Relaxed surfaces of V10Cu7Mg (C2/m)

Miller indices refer to the conventional cell with roughly a = 8.6 Å, b = 8.6 Å, c = 13.1 Å, beta = 99.5°. A slab's termination, or an adsorbate's site, needn't be the most stable one. Unless it was free, the lattice is the bulk crystal's, which may come from another functional.

A (001) slab (14 Cu, 2 Mg and 20 V atoms), relaxed in r2SCAN:
36
Lattice="6.0467 0 0 -0.0131 6.0467 0 0 0 26.0752" pbc="T T F"
Mg 4.568 1.475 7.057
Cu 1.425 1.671 7.464
Cu 1.637 4.4 7.457
Cu 4.366 4.618 7.464
Cu 2.92 0.11 8.625
Cu 5.93 3.127 8.625
Cu 0.06 5.974 8.576
Cu 3.107 2.934 8.676
V 1.454 1.544 10.128
V 1.506 4.531 10.125
V 4.492 4.59 10.128
V 4.554 1.489 10.16
V 3.002 3.038 11.547
V 3.004 0.015 11.55
V 6.039 0.008 11.555
V 6.025 3.043 11.55
V 1.495 1.526 13.038
V 4.518 1.526 13.038
V 1.488 4.549 13.038
V 4.511 4.549 13.038
V 3.011 0.008 14.525
V 6.033 0.013 14.528
V 2.997 3.044 14.52
V 6.032 3.036 14.525
V 1.535 1.507 15.947
V 4.482 1.562 15.915
V 4.53 4.508 15.947
V 1.47 4.567 15.95
Cu 5.929 0.117 17.399
Cu 0.069 2.941 17.45
Cu 2.916 3.124 17.5
Cu 3.093 5.971 17.45
Cu 1.564 1.38 18.611
Cu 4.657 4.48 18.611
Cu 1.339 4.698 18.618
Mg 4.468 1.576 19.018
